Relaxed crystal structures

Ti6Ni2N (C2/m), relaxed in r2SCAN:
{"group": "C2/m", "cell": {"a": 10.174, "b": 3.005, "c": 8.246, "beta": 90.9}, "sites": [["Ti", "4i", 0.0632, 0, 0.2427], ["Ti", "4i", 0.3691, 0, 0.0559], ["Ti", "4i", 0.3697, 0, 0.4459], ["Ni", "4i", 0.2405, 0, 0.7437], ["N", "2a", 0, 0, 0]]}

ThHf5N6 (C2/m), relaxed in r2SCAN:
{"group": "C2/m", "cell": {"a": 5.671, "b": 9.845, "c": 5.696, "beta": 109.29}, "sites": [["Th", "2a", 0, 0, 0], ["Hf", "2d", 0, 0.5, 0.5], ["Hf", "4g", 0, 0.3303, 0], ["Hf", "4h", 0, 0.1694, 0.5], ["N", "4i", 0.2642, 0, 0.74], ["N", "8j", 0.2368, 0.3256, 0.7335]]}
